Relaxed structures: I4/m Nb5Te4(100) on P63/mmc Zr(10-11)

2 cells of Nb5Te4(100) on 4 of Zr(10-11), with [001] along [01-1-1]; the film is strained by +4.5% and −4.8% in the plane and +0.8% along its normal. The learned potential PET-MAD placed the film on the substrate, for up to three pairs of terminations. DFT then relaxed up to 6 Å on each side of the interface, with the rest of the substrate held and the rest of the film rigid, and the same atoms of each slab alone.

The strained slab of I4/m Nb5Te4(100) alone (30 Nb and 24 Te atoms), relaxed in r2SCAN+rVV10:
54
Lattice="-4.8545 5.8546 0 -8.0908 -5.8546 0 0 0 30.24" pbc="T T F"
Te -2.52 2.881 6.606
Te -0.146 -0.107 6.957
Nb -2.773 0.511 8.201
Nb -4.902 3.088 8.206
Nb -8.904 -3.786 8.755
Nb -11.068 -1.172 8.781
Te -7.728 3.545 9.071
Te -5.406 0.541 9.384
Nb -5.542 5.312 9.92
Nb -3.172 2.312 10.178
Te -6.494 -4.583 10.403
Te -9.009 -1.724 10.648
Nb -3.265 -0.365 11.187
Nb -5.903 2.802 11.185
Nb -8.949 -4.339 11.895
Nb -11.621 -1.162 11.908
Te -5.502 -1.656 12.276
Te -7.973 1.291 12.269
Te -3.655 1.97 12.949
Te -6.091 4.887 13.031
Nb -8.179 -1.322 13.283
Nb -10.607 1.605 13.283
Nb -3.39 -2.37 14.047
Nb -5.817 0.557 14.047
Te -8.3 -3.849 14.571
Te -10.727 -0.922 14.571
Nb -6.024 -2.046 15.207
Nb -8.451 0.881 15.207
Te -3.739 -0.259 15.843
Te -6.166 2.668 15.843
Nb -8.651 -1.737 16.364
Nb -11.078 1.19 16.364
Nb -3.863 -2.782 17.134
Nb -6.29 0.145 17.134
Te -0.289 -0.181 17.493
Te -2.716 2.746 17.493
Te -6.503 -2.447 18.149
Te -8.93 0.481 18.149
Nb -2.96 0.128 18.513
Nb -5.387 3.055 18.513
Nb -8.659 -3.827 19.274
Nb -11.087 -0.899 19.274
Te -5.488 0.526 19.894
Te -7.915 3.453 19.894
Nb -3.21 2.359 20.336
Nb -5.638 5.286 20.336
Te -6.679 -4.645 21.209
Te -9.107 -1.718 21.209
Nb -3.258 -0.133 21.637
Nb -5.685 2.795 21.637
Nb -1.317 1.442 22.226
Nb -3.745 4.369 22.226
Te -3.824 1.846 23.69
Te -6.251 4.773 23.69
